Relaxed point defects in Ba5P3O13Cu (P63/m)

Each is one defect in a periodic cell, named by the atoms that it adds and removes. Nearby atoms may have rearranged, and its site needn't be the most stable one. Unless it was free, the lattice is the bulk crystal's, which may come from another functional.

Ba in place of one O atom (Ba21Cu4O51P12, charge +4), loosely relaxed in r2SCAN:
88
Lattice="-5.1856 8.9818 0 -10.3713 0 0 0 0 15.1677" pbc="T T T"
Ba -5.322 3.069 0.042
Ba -9.43 3.072 0.414
O -13.272 6.505 0.636
O -8.465 8.254 0.625
O -11.754 4.801 1.708
O -10.239 0.334 1.753
O -4.429 1.221 1.81
P -13.138 5.525 1.815
Ba -6.271 6.814 1.808
O -3.883 4.465 1.86
P -9.155 8.726 1.919
Ba -7.58 0.024 1.979
Ba -1.857 2.107 2.092
O -7.185 3.038 2.139
O -10.407 7.857 2.134
O -8.403 5.212 2.306
P -8.154 3.87 2.975
O -13.164 6.377 3.107
O -8.143 8.599 3.06
O -9.479 3.147 3.158
Cu -10.314 0.071 3.707
Ba -5.026 2.914 3.866
Ba -10.589 5.935 3.892
O -7.196 0.883 4.438
O -7.525 4.04 4.447
O -6.104 6.082 4.391
O -2.307 2.449 4.549
P -7.092 5.42 5.326
O -8.408 6.142 5.512
O -5.195 8.883 5.614
P -6.446 0.369 5.686
O -5.056 1.047 5.712
Ba -14.042 6.67 5.672
O -11.476 7.819 5.661
Ba -7.881 8.87 5.73
Ba -9.311 2.269 5.78
P -2.331 3.321 5.826
O -3.684 4.06 5.842
O -11.534 4.314 5.805
O -6.491 4.898 6.597
O -7.209 0.843 6.94
O -2.272 2.361 7.016
Cu -5.217 8.844 7.529
Ba -10.371 6.06 7.558
Ba -5.162 2.817 7.72
O -9.313 3.319 8.041
O -13.44 6.536 8.249
O -8.328 8.224 8.26
P -8.637 3.75 9.34
Ba -7.675 0.053 9.436
O -11.929 4.903 9.416
O -8.628 5.289 9.403
O -5.196 8.887 9.393
Ba -1.476 2.241 9.47
O -7.218 3.174 9.521
P -13.285 5.627 9.487
Ba -6.359 6.387 9.459
O -10.492 7.924 9.483
P -9.105 8.613 9.53
O -4.125 1.166 9.633
O -4.074 4.599 9.551
O -9.564 3.306 10.484
O -13.282 6.518 10.751
O -8.348 8.088 10.767
Cu -5.255 8.718 11.241
Ba -5.129 2.939 11.446
Ba -10.363 6.006 11.363
O -7.048 0.911 11.958
O -1.86 2.439 12.142
O -6.293 5.338 12.113
Ba -9.269 2.11 12.538
O -5.187 8.747 13.136
Ba -7.866 8.889 13.233
P -6.495 0.434 13.32
Ba -3.767 6.503 13.264
O -11.591 7.882 13.322
P -7.112 5.295 13.417
O -8.37 6.174 13.354
O -5.096 1.073 13.478
P -1.913 3.245 13.45
O -11.15 4.312 13.493
O -3.319 3.845 13.596
O -7.56 3.833 13.745
O -7.4 0.941 14.484
O -1.563 2.276 14.619
O -6.174 5.721 14.575
Cu -10.299 0.029 15.014
Ba -10.445 6.449 15.076

Ba in place of one O atom (Ba21Cu4O51P12, charge -2, atomic moments summing to 0.8 μB), loosely relaxed in r2SCAN:
88
Lattice="-5.1856 8.9818 0 -10.3713 0 0 0 0 15.1677" pbc="T T T"
O -4.111 0.326 0.623
O -9.085 3.585 0.646
O -13.176 6.19 0.649
P -4.971 0.192 1.894
O -5.987 1.315 1.893
Ba -11.38 2.337 1.893
O -6.874 3.767 1.894
P -8.357 4.122 1.895
O -3.434 4.087 1.893
O -11.423 4.903 1.894
P -12.885 5.333 1.893
O -8.435 5.683 1.896
Ba -5.392 5.955 1.89
O -10.823 7.791 1.895
Ba -7.346 8.193 1.907
Ba -13.304 8.855 1.897
O -9.084 3.584 3.144
O -13.176 6.19 3.138
O -4.115 0.33 3.167
Ba -5.181 2.856 3.872
Ba -10.241 6.102 3.9
Cu -5.323 8.82 3.893
O -2.179 2.48 4.437
O -7.16 0.681 4.502
O -5.993 5.529 4.475
Ba -9.224 2.292 5.607
P -2.238 3.367 5.688
O -3.582 4.119 5.717
O -11.42 4.359 5.686
P -6.823 5.233 5.728
O -8.205 5.924 5.699
Ba -14.082 6.771 5.676
Ba -7.844 8.931 5.695
P -6.393 0.303 5.774
O -6.981 3.697 5.814
O -11.269 7.769 5.781
O -5.062 1.087 5.855
O -5.225 8.936 5.916
O -2.202 2.466 6.942
O -7.23 0.714 6.993
O -6.027 5.678 6.975
Ba -5.149 3.008 7.64
Ba -10.291 5.963 7.567
Cu -5.207 8.947 7.685
O -9.405 3.162 8.224
O -13.212 6.546 8.225
O -8.385 8.143 8.226
Ba -7.705 0.109 9.478
O -4.177 1.15 9.478
Ba -1.427 2.24 9.478
O -7.19 3.052 9.478
P -8.631 3.607 9.479
O -3.99 4.66 9.478
O -11.845 4.876 9.479
O -8.581 5.156 9.478
P -13.181 5.657 9.478
Ba -6.341 6.543 9.476
O -10.524 7.878 9.478
P -9.158 8.601 9.478
O -5.185 8.95 9.479
O -9.405 3.161 10.733
O -13.212 6.546 10.731
O -8.385 8.143 10.73
Ba -5.147 3.008 11.316
Cu -5.21 8.947 11.273
Ba -10.291 5.962 11.39
O -7.23 0.712 11.964
O -2.199 2.464 12.015
O -6.026 5.678 11.977
O -5.227 8.935 13.043
O -5.062 1.086 13.101
O -6.98 3.697 13.141
P -6.393 0.302 13.182
O -3.578 4.117 13.24
P -6.821 5.234 13.224
O -11.268 7.768 13.176
Ba -9.222 2.29 13.349
P -2.234 3.365 13.269
O -11.417 4.356 13.271
O -8.202 5.925 13.256
Ba -14.079 6.771 13.277
Ba -7.846 8.929 13.264
O -7.16 0.68 14.454
O -2.176 2.477 14.52
O -5.988 5.53 14.476
Ba -5.179 2.855 15.082
Ba -10.238 6.103 15.057
Cu -5.33 8.814 15.065

Ba in place of one O atom (Ba21Cu4O51P12, charge -4, atomic moments summing to 0.9 μB), loosely relaxed in r2SCAN:
88
Lattice="-5.1856 8.9818 0 -10.3713 0 0 0 0 15.1677" pbc="T T T"
Ba -8.712 2.107 0.521
O -13.176 6.114 0.734
O -8.436 8.571 0.779
O -10.646 7.8 1.741
O -6.923 3.922 1.841
Ba -6.09 6.576 1.824
O -4.756 1.235 1.896
Ba -1.646 1.843 1.913
O -8.532 5.905 1.856
P -9.449 8.753 1.917
O -3.838 4.217 2.007
O -11.685 4.537 1.987
P -13.058 5.223 1.991
P -8.448 4.353 2.139
Ba -13.093 8.558 2.211
O -9.53 1.589 2.815
O -13.112 6.125 3.243
O -8.823 8.47 3.283
O -8.623 4.268 3.676
Cu -5.225 8.885 3.657
Ba -5.439 2.973 3.82
Ba -10.331 6.18 3.883
O -7.09 0.731 4.538
O -2.195 2.371 4.502
O -6.153 5.616 4.525
Ba -9.278 2.355 5.308
O -3.733 4.051 5.587
Ba -14.232 6.749 5.609
Ba -7.702 8.816 5.627
P -2.369 3.336 5.676
O -11.598 4.369 5.692
P -6.317 0.335 5.804
O -4.948 1.041 5.774
P -6.921 5.288 5.807
O -11.339 7.783 5.826
O -10.308 0.048 5.876
O -7.054 3.759 5.947
O -8.273 6.024 5.895
O -2.401 2.513 6.985
O -6.034 5.733 7.007
O -7.055 0.82 7.058
Ba -10.439 5.938 7.51
Cu -10.298 0.07 7.629
Ba -5.188 2.978 7.602
O -9.541 3.269 8.021
O -13.346 6.535 8.247
O -8.374 8.278 8.264
P -8.768 3.667 9.272
O -8.608 5.203 9.314
O -10.38 0.06 9.417
Ba -1.566 2.194 9.417
O -7.388 2.989 9.389
Ba -6.392 6.593 9.434
O -10.55 7.846 9.44
Ba -7.71 0.09 9.477
O -4.325 1.156 9.546
O -4.112 4.662 9.538
O -11.967 4.847 9.471
P -13.29 5.643 9.5
P -9.211 8.621 9.498
O -9.633 3.313 10.499
O -13.259 6.554 10.74
O -8.461 8.156 10.76
Cu -5.221 8.785 11.181
Ba -5.439 2.926 11.297
Ba -10.335 5.964 11.344
O -6.324 5.463 11.85
O -7.193 0.685 12.091
O -2.118 2.314 12.081
Ba -9.582 2.225 12.75
O -3.776 4.025 12.947
O -5.246 8.62 12.93
O -4.958 1.061 13.118
P -2.415 3.34 13.195
O -11.687 4.424 13.165
P -7.003 5.177 13.202
O -11.162 7.716 13.169
P -6.266 0.249 13.252
O -7.206 3.637 13.303
O -8.36 5.912 13.267
Ba -14.031 6.661 13.343
Ba -7.807 8.787 13.379
O -6.083 5.615 14.348
O -2.527 2.622 14.542
O -6.879 0.57 14.609
Cu -5.17 8.884 14.977
Ba -5.155 2.995 15.133
Ba -10.387 5.846 15.143

Ba in place of one O atom (Ba21Cu4O51P12, charge +3, atomic moments summing to 0.6 μB), loosely relaxed in r2SCAN:
88
Lattice="-5.1856 8.9818 0 -10.3713 0 0 0 0 15.1677" pbc="T T T"
Ba -5.32 3.02 0.024
Ba -9.612 3.275 0.438
O -13.291 6.487 0.661
O -8.513 8.262 0.654
O -10.053 0.88 1.153
O -11.723 4.793 1.678
O -4.442 1.236 1.83
O -3.847 4.402 1.824
P -13.124 5.48 1.816
Ba -6.25 6.94 1.778
P -9.229 8.732 1.939
Ba -7.767 0.053 2.02
Ba -1.786 1.985 2.129
O -10.508 7.899 2.113
O -7.193 3.041 2.167
O -8.319 5.269 2.36
P -8.125 3.906 3.001
O -13.155 6.285 3.132
O -8.251 8.543 3.101
O -9.477 3.257 3.228
Ba -4.987 2.928 3.843
Ba -10.565 5.974 3.873
Cu -5.148 8.844 4.049
O -6.097 6.111 4.396
O -7.185 0.897 4.461
O -7.469 4.038 4.469
O -2.271 2.418 4.582
P -7.068 5.428 5.332
O -8.399 6.123 5.533
P -6.416 0.39 5.693
O -5.025 1.068 5.696
Ba -14.015 6.654 5.698
O -11.437 7.84 5.676
Ba -9.319 2.228 5.779
P -2.312 3.315 5.836
O -3.664 4.059 5.827
O -11.52 4.316 5.806
Ba -7.88 8.857 5.762
O -5.215 8.818 5.912
O -6.444 4.929 6.604
O -7.157 0.873 6.957
O -2.276 2.389 7.053
Ba -10.387 6.053 7.563
Ba -5.135 2.824 7.704
Cu -5.224 8.795 7.701
O -9.339 3.229 8.09
O -13.311 6.531 8.236
O -8.33 8.184 8.273
Ba -7.657 0.059 9.434
P -8.628 3.713 9.352
O -8.64 5.253 9.367
Ba -1.443 2.211 9.498
O -7.189 3.18 9.488
O -4.071 4.633 9.501
O -11.914 4.857 9.453
P -13.249 5.622 9.482
Ba -6.376 6.372 9.476
O -10.492 7.905 9.495
P -9.105 8.588 9.541
O -5.164 8.901 9.483
O -4.11 1.142 9.623
O -9.495 3.278 10.547
O -13.272 6.514 10.739
O -8.349 8.058 10.775
Cu -5.238 8.651 11.241
Ba -5.122 2.956 11.423
Ba -10.341 5.968 11.372
O -7.05 0.963 11.911
O -1.873 2.424 12.142
O -6.346 5.313 12.118
Ba -9.27 2.06 12.634
O -5.256 8.561 13.024
O -11.501 7.865 13.118
P -6.446 0.412 13.225
Ba -7.868 8.894 13.245
Ba -14.105 6.48 13.259
O -5.059 1.075 13.384
P -2.031 3.27 13.419
O -3.449 3.867 13.433
P -7.127 5.279 13.448
O -8.39 6.159 13.412
O -11.301 4.371 13.477
O -7.575 3.818 13.775
O -7.319 0.81 14.432
O -1.81 2.359 14.641
O -6.165 5.706 14.584
Cu -10.243 0.128 14.733
Ba -10.533 6.555 15.052

Ba in place of one O atom (Ba21Cu4O51P12, charge -1, atomic moments summing to 0.4 μB), loosely relaxed in r2SCAN:
88
Lattice="-5.1856 8.9818 0 -10.3713 0 0 0 0 15.1677" pbc="T T T"
Cu -5.443 8.662 0
O -13.181 6.19 0.616
O -9.125 3.481 0.661
O -3.81 0.286 0.799
Ba -5.419 5.893 1.637
O -5.839 1.289 1.84
O -3.463 4.08 1.842
P -4.837 0.162 1.938
Ba -11.462 2.262 1.888
O -6.914 3.672 1.889
P -8.405 4.006 1.921
O -11.456 4.848 1.86
P -12.904 5.32 1.857
O -10.723 7.779 1.864
Ba -13.219 8.893 1.87
O -8.496 5.563 1.957
Ba -7.376 7.932 2.445
O -13.181 6.184 3.101
O -9.132 3.452 3.158
O -4.131 0.289 3.307
Ba -5.166 2.869 3.837
Ba -10.37 6.058 3.908
Cu -10.379 0.047 4.008
O -6.119 5.893 4.319
O -7.148 0.74 4.477
O -2.201 2.494 4.463
O -6.937 3.889 5.611
O -3.614 4.196 5.649
P -6.86 5.433 5.594
O -8.279 6.053 5.623
Ba -9.17 2.394 5.655
P -2.288 3.41 5.694
O -11.452 4.375 5.724
Ba -14.075 6.846 5.666
P -6.403 0.359 5.765
O -11.292 7.823 5.783
Ba -2.683 0.036 5.864
O -5.079 1.15 5.873
O -10.402 0.058 5.984
O -6.061 5.85 6.846
O -7.26 0.781 6.969
O -2.328 2.54 6.97
Ba -5.207 3.115 7.591
Ba -10.301 6.008 7.581
Cu -10.367 0.025 7.752
O -9.399 3.192 8.223
O -13.214 6.56 8.193
O -8.388 8.123 8.276
O -4.195 1.166 9.436
O -4.001 4.678 9.444
P -13.189 5.67 9.448
Ba -6.343 6.568 9.446
Ba -7.701 0.138 9.474
Ba -1.436 2.259 9.485
O -7.185 3.075 9.471
P -8.627 3.629 9.484
O -11.855 4.89 9.463
O -8.578 5.177 9.481
O -10.537 7.894 9.505
P -9.173 8.62 9.509
O -5.184 8.974 9.553
O -9.398 3.171 10.733
O -13.226 6.563 10.697
O -8.408 8.196 10.772
Ba -5.114 2.957 11.288
Ba -10.291 5.949 11.386
Cu -5.226 8.922 11.353
O -6.027 5.604 11.882
O -7.227 0.638 11.98
O -2.159 2.382 12.018
O -5.052 1.022 13.121
O -6.98 3.639 13.094
P -6.808 5.172 13.136
O -5.232 8.859 13.144
P -6.388 0.245 13.2
O -3.535 4.058 13.219
O -8.173 5.884 13.217
Ba -14.037 6.726 13.205
O -11.26 7.713 13.217
Ba -9.22 2.236 13.337
P -2.193 3.302 13.256
O -11.381 4.297 13.253
Ba -7.853 8.845 13.33
O -5.929 5.472 14.36
O -7.153 0.641 14.469
O -2.131 2.421 14.515
Ba -5.151 2.8 15.028
Ba -10.186 6.022 15.059

Ba in place of one O atom (Ba21Cu4O51P12, charge -3, atomic moments summing to 0.4 μB), loosely relaxed in r2SCAN:
88
Lattice="-5.1856 8.9818 0 -10.3713 0 0 0 0 15.1677" pbc="T T T"
Ba -8.646 2.154 0.547
O -13.219 6.138 0.716
O -8.447 8.574 0.747
O -6.956 3.918 1.84
O -10.65 7.839 1.752
O -4.726 1.262 1.888
O -8.536 5.942 1.867
Ba -6.093 6.583 1.884
P -9.434 8.775 1.907
Ba -1.619 1.857 1.951
O -3.857 4.236 2.001
O -11.707 4.569 1.962
P -13.083 5.249 1.978
P -8.47 4.394 2.147
Ba -13.113 8.556 2.205
O -9.506 1.615 2.787
O -13.137 6.15 3.229
O -8.783 8.488 3.26
O -8.665 4.287 3.675
Cu -5.218 8.887 3.695
Ba -5.442 2.97 3.827
Ba -10.352 6.214 3.892
O -7.098 0.708 4.524
O -2.219 2.379 4.483
O -6.166 5.63 4.516
Ba -9.274 2.365 5.326
O -3.742 4.061 5.581
Ba -14.227 6.751 5.62
Ba -7.719 8.821 5.633
P -2.381 3.342 5.662
O -11.605 4.37 5.679
P -6.333 0.335 5.803
O -4.963 1.039 5.771
P -6.927 5.297 5.803
O -10.318 0.056 5.89
O -7.06 3.768 5.936
O -8.28 6.03 5.898
O -11.355 7.785 5.857
O -7.083 0.847 7.039
O -2.411 2.512 6.966
O -6.034 5.736 7
Ba -10.443 5.921 7.507
Cu -10.312 0.051 7.642
Ba -5.194 2.977 7.593
O -9.535 3.244 8.029
O -13.356 6.525 8.256
O -8.356 8.295 8.277
P -8.76 3.65 9.274
O -8.612 5.187 9.315
O -10.367 0.042 9.436
Ba -7.696 0.079 9.447
Ba -1.571 2.184 9.377
O -7.376 2.984 9.396
Ba -6.405 6.568 9.415
O -10.545 7.831 9.426
O -4.118 4.651 9.549
O -11.973 4.835 9.475
P -13.296 5.629 9.504
P -9.214 8.617 9.502
O -4.34 1.149 9.565
O -9.622 3.289 10.505
O -13.265 6.539 10.748
O -8.474 8.139 10.767
Cu -5.247 8.736 11.186
Ba -5.427 2.934 11.303
Ba -10.327 5.945 11.336
O -6.311 5.47 11.884
O -2.057 2.304 12.046
O -7.206 0.689 12.083
Ba -9.533 2.153 12.694
O -5.274 8.663 12.95
O -3.72 3.98 12.98
O -4.982 1.074 13.13
P -6.283 0.249 13.247
P -2.346 3.303 13.185
O -11.636 4.403 13.175
P -6.999 5.196 13.237
O -11.166 7.721 13.151
O -8.354 5.929 13.3
Ba -14.029 6.627 13.3
Ba -7.867 8.767 13.347
O -7.226 3.658 13.354
O -6.063 5.64 14.372
O -2.415 2.529 14.509
O -6.916 0.554 14.599
Cu -5.144 8.813 14.969
Ba -5.101 3.005 15.138
Ba -10.395 5.894 15.154

Ba in place of one Cu atom (Ba21Cu3O52P12, charge +1), loosely relaxed in r2SCAN:
88
Lattice="-5.1856 8.9818 0 -10.3713 0 0 0 0 15.1677" pbc="T T T"
Ba -5.486 8.771 0
Ba -5.194 2.988 0.161
O -9.42 2.898 0.707
O -13.627 6.749 0.692
O -8.126 8.361 0.688
O -12.029 4.998 1.617
O -10.443 7.925 1.624
O -8.68 5.119 1.668
P -8.694 3.584 1.884
P -13.35 5.769 1.858
P -9.102 8.656 1.859
Ba -7.635 0.178 2.007
O -4.172 1.191 1.972
O -7.234 3.092 1.994
O -4.135 4.749 1.985
Ba -1.493 2.366 2.053
Ba -6.457 6.436 2.153
O -10.325 0.064 2.322
O -9.49 3.324 3.177
O -13.167 6.586 3.151
O -8.487 8.08 3.151
Ba -10.404 6.005 3.703
Ba -5.179 2.97 3.88
Cu -10.336 0.026 4.058
O -7.083 0.836 4.449
O -2.372 2.412 4.467
O -6.058 5.688 4.508
O -11.496 4.29 5.633
O -8.329 5.843 5.632
O -11.277 7.799 5.631
P -6.337 0.34 5.706
Ba -9.177 2.414 5.713
P -2.321 3.318 5.717
P -6.895 5.284 5.742
Ba -14.054 6.732 5.711
Ba -7.877 8.805 5.694
O -4.986 1.086 5.766
O -6.928 3.742 5.782
O -3.644 4.111 5.765
O -5.2 8.964 5.824
O -7.161 0.732 6.94
O -2.251 2.414 6.956
O -6.156 5.786 6.986
Ba -10.363 5.976 7.489
Cu -5.182 8.972 7.584
Ba -5.172 2.979 7.67
O -9.404 3.139 8.233
O -13.29 6.552 8.208
O -8.428 8.227 8.179
O -5.185 8.958 9.344
O -11.904 4.851 9.397
O -8.624 5.201 9.404
P -13.224 5.651 9.447
O -10.579 7.865 9.392
P -9.231 8.613 9.425
Ba -7.669 0.173 9.454
O -4.284 1.151 9.537
Ba -1.49 2.231 9.46
O -7.204 3.115 9.533
P -8.647 3.658 9.464
O -4.053 4.685 9.537
Ba -6.373 6.556 9.47
O -9.445 3.257 10.724
O -13.161 6.558 10.695
O -8.458 8.094 10.659
Cu -10.327 0.009 11.109
Ba -10.367 5.961 11.3
Ba -5.196 3.013 11.474
O -7.066 0.883 11.999
O -2.419 2.42 11.999
O -6.042 5.691 12.025
O -10.297 0.009 12.844
Ba -8.033 8.858 13.014
Ba -13.987 6.651 13.11
Ba -9.119 2.431 13.169
O -11.432 4.223 13.198
O -8.302 5.98 13.18
O -11.308 7.804 13.179
P -6.434 0.333 13.291
P -2.229 3.219 13.306
P -6.859 5.445 13.309
O -5.102 1.099 13.502
O -6.9 3.918 13.544
O -3.541 4.001 13.554
O -7.384 0.61 14.474
O -1.971 2.21 14.455
O -6.138 6.15 14.488
Ba -10.356 5.987 14.995

Cu in place of one O atom (Ba20Cu5O51P12, charge +1), loosely relaxed in r2SCAN:
88
Lattice="-5.1856 8.9818 0 -10.3713 0 0 0 0 15.1677" pbc="T T T"
O -9.386 3.174 0.646
O -13.376 6.647 0.651
O -8.314 8.327 0.674
Ba -7.779 0.189 1.895
O -4.242 1.275 1.895
Ba -11.878 2.638 1.895
O -7.16 3.202 1.895
P -8.639 3.666 1.895
O -3.853 4.583 1.893
O -11.793 5.159 1.896
O -8.642 5.217 1.894
P -13.213 5.764 1.894
Ba -6.186 6.039 1.896
O -10.508 7.978 1.893
P -9.187 8.747 1.895
Cu -6.612 8.733 1.894
O -9.387 3.174 3.143
O -13.381 6.648 3.136
O -8.313 8.326 3.116
Ba -5.159 2.933 3.848
Ba -10.283 6.061 3.856
Cu -5.364 8.91 3.87
O -7.11 0.781 4.403
O -2.312 2.413 4.415
O -6.058 5.719 4.461
O -11.473 4.306 5.613
P -6.369 0.335 5.684
O -5.014 1.082 5.729
Ba -9.194 2.383 5.711
P -2.28 3.307 5.675
O -6.938 3.768 5.731
O -3.617 4.079 5.732
P -6.86 5.311 5.716
O -8.282 5.911 5.684
Ba -14.042 6.722 5.733
O -11.29 7.797 5.672
O -5.172 8.949 5.75
Ba -7.868 8.838 5.763
O -7.195 0.756 6.909
O -2.187 2.395 6.91
O -6.082 5.769 6.96
Ba -5.181 2.993 7.632
Ba -10.366 5.969 7.571
Cu -5.172 8.942 7.62
O -9.447 3.182 8.228
O -13.236 6.58 8.23
O -8.404 8.176 8.231
Ba -7.67 0.156 9.478
O -4.256 1.16 9.479
Ba -1.478 2.234 9.478
O -7.229 3.083 9.479
P -8.67 3.637 9.479
O -4.057 4.704 9.479
O -11.909 4.875 9.479
O -8.631 5.183 9.479
P -13.231 5.678 9.479
Ba -6.375 6.558 9.479
O -10.543 7.869 9.478
P -9.192 8.618 9.479
O -15.541 8.961 9.479
O -9.447 3.182 10.73
O -13.235 6.581 10.727
O -8.405 8.176 10.726
Ba -5.182 2.993 11.325
Cu -5.172 8.941 11.338
Ba -10.365 5.969 11.387
O -7.194 0.756 12.049
O -2.187 2.395 12.048
O -6.082 5.769 11.998
O -5.013 1.082 13.228
Ba -9.194 2.385 13.245
O -6.937 3.768 13.226
O -3.617 4.079 13.225
P -6.861 5.311 13.242
Ba -14.041 6.721 13.223
Ba -7.869 8.837 13.193
O -5.172 8.948 13.207
P -6.369 0.335 13.274
P -2.28 3.307 13.283
O -11.473 4.306 13.344
O -8.283 5.911 13.274
O -11.29 7.796 13.285
O -2.313 2.413 14.543
O -6.058 5.719 14.497
O -7.111 0.781 14.554
Ba -5.16 2.932 15.11
Ba -10.286 6.059 15.099
Cu -5.363 8.909 15.086

Cu in place of one O atom (Ba20Cu5O51P12, charge +3), loosely relaxed in r2SCAN:
88
Lattice="-5.1856 8.9818 0 -10.3713 0 0 0 0 15.1677" pbc="T T T"
Ba -5.245 3.067 0.063
O -8.259 8.246 0.556
Cu -8.89 1.466 0.655
O -13.326 6.606 0.723
O -8.641 4.711 1.439
O -10.091 0.346 1.662
O -11.886 4.819 1.739
Ba -6.287 6.566 1.847
O -4.375 1.059 1.854
Ba -1.742 2.219 1.944
O -4.036 4.623 1.913
P -13.218 5.599 1.881
P -8.93 8.63 1.884
P -8.543 3.294 1.979
O -10.056 7.599 2.138
O -7.103 2.829 2.154
Ba -12.326 8.798 2.229
O -7.866 8.539 2.986
O -9.505 3.043 3.135
O -13.129 6.405 3.2
Cu -10.222 0.209 3.641
Ba -5.083 2.996 3.918
Ba -10.419 5.662 3.853
O -6.12 5.733 4.327
O -7.119 0.892 4.521
O -2.34 2.447 4.452
O -10.315 0.08 5.523
O -8.366 5.831 5.535
P -6.887 5.39 5.628
O -11.325 7.776 5.555
P -6.342 0.316 5.73
Ba -14.068 6.733 5.723
Ba -7.842 8.764 5.688
O -4.977 1.033 5.777
Ba -9.051 2.453 5.794
P -2.276 3.254 5.768
O -6.819 3.858 5.809
O -11.417 4.181 5.781
O -3.569 4.097 5.858
O -6.191 6.091 6.805
O -2.253 2.265 6.941
O -7.139 0.674 6.995
Cu -10.366 0.049 7.454
Ba -10.392 6.055 7.556
Ba -5.152 2.939 7.7
O -9.474 3.247 8.196
O -8.436 8.255 8.226
O -13.362 6.658 8.259
O -0.035 0.037 9.343
P -8.711 3.704 9.444
Ba -6.428 6.559 9.438
Ba -7.695 0.192 9.528
Ba -1.545 2.324 9.46
O -7.276 3.141 9.488
O -4.11 4.742 9.519
O -11.962 4.963 9.457
O -8.689 5.244 9.477
P -13.299 5.738 9.491
O -10.575 7.936 9.486
P -9.207 8.661 9.492
O -4.255 1.203 9.581
O -9.533 3.229 10.665
O -8.421 8.16 10.723
O -13.294 6.633 10.754
Cu -0.072 0.002 11.226
Ba -5.274 3.073 11.387
Ba -10.44 6.074 11.365
O -6.177 5.754 12.023
O -2.248 2.469 12.052
O -7.429 0.863 12.203
Ba -9.384 2.572 13.021
O -0.125 0.017 13.096
Ba -14.146 6.704 13.245
Ba -8.018 8.927 13.166
P -2.324 3.347 13.312
O -3.678 4.082 13.328
O -11.535 4.375 13.339
P -6.973 5.371 13.283
O -8.398 5.967 13.264
P -6.601 0.468 13.423
O -5.235 1.171 13.382
O -7.067 3.825 13.355
O -11.579 7.934 13.517
O -2.254 2.417 14.544
O -6.171 5.845 14.521
O -7.339 0.985 14.739
Cu -0.102 0.034 14.941
Ba -10.38 6.117 15.076

Cu in place of one Ba atom (Ba19Cu5O52P12, charge -1), loosely relaxed in r2SCAN:
88
Lattice="-5.1856 8.9818 0 -10.3713 0 0 0 0 15.1677" pbc="T T T"
Ba -4.967 2.967 0.067
O -13.254 6.598 0.645
O -8.498 8.167 0.641
O -9.296 3.261 0.665
Cu -10.331 1.887 1.803
O -0.081 0.035 1.901
Ba -7.573 0.098 1.9
O -4.609 1.012 1.897
O -7.058 3.281 1.891
P -8.507 3.766 1.907
O -11.99 4.83 1.895
O -4.167 4.813 1.896
O -8.607 5.294 1.908
P -13.262 5.678 1.896
Ba -6.366 6.633 1.899
O -10.584 7.652 1.899
P -9.303 8.536 1.898
O -9.281 3.237 3.139
O -13.254 6.597 3.148
O -8.497 8.169 3.154
Ba -4.967 2.967 3.728
Cu -0.117 0.194 3.81
Ba -10.449 5.861 3.826
O -7.188 0.724 4.452
O -2.304 2.326 4.534
O -6.129 5.912 4.464
O -6.815 3.779 5.594
Ba -7.908 8.793 5.648
O -10.41 0.074 5.711
P -6.373 0.324 5.693
O -5.03 1.084 5.681
Ba -9.103 2.441 5.678
P -2.29 3.258 5.743
O -3.561 4.152 5.706
P -6.874 5.322 5.673
O -8.35 5.782 5.699
Ba -14.106 6.807 5.664
O -11.291 7.783 5.71
O -11.408 4.164 5.774
O -7.153 0.766 6.949
O -2.386 2.402 7.029
O -6.131 5.761 6.954
Cu -0.035 0.06 7.591
Ba -5.162 3.002 7.586
Ba -10.366 5.977 7.559
O -9.412 3.171 8.232
O -13.286 6.603 8.229
O -8.412 8.182 8.229
O -10.376 0.015 9.473
Ba -7.684 0.173 9.48
O -4.271 1.163 9.481
Ba -1.492 2.271 9.48
O -7.196 3.106 9.482
P -8.645 3.639 9.483
O -4.078 4.717 9.481
O -11.929 4.917 9.481
O -8.627 5.186 9.483
P -13.261 5.703 9.48
Ba -6.372 6.581 9.48
O -10.55 7.871 9.481
P -9.197 8.624 9.481
O -9.412 3.171 10.734
O -13.286 6.604 10.73
O -8.412 8.182 10.733
Cu -0.034 0.052 11.356
Ba -5.164 3.002 11.376
Ba -10.366 5.977 11.403
O -2.383 2.402 11.933
O -7.155 0.767 12.013
O -6.132 5.758 12.008
O -0.04 0.061 13.236
P -2.29 3.259 13.219
O -11.408 4.166 13.191
P -6.375 0.324 13.269
O -5.032 1.084 13.281
Ba -9.107 2.436 13.287
O -3.562 4.15 13.255
P -6.876 5.322 13.29
O -8.35 5.784 13.262
Ba -14.103 6.802 13.294
O -11.292 7.783 13.252
Ba -7.909 8.794 13.313
O -6.819 3.779 13.37
O -2.306 2.326 14.427
O -7.19 0.724 14.511
O -6.129 5.913 14.498
Cu -0.116 0.178 15.139
Ba -10.444 5.868 15.14
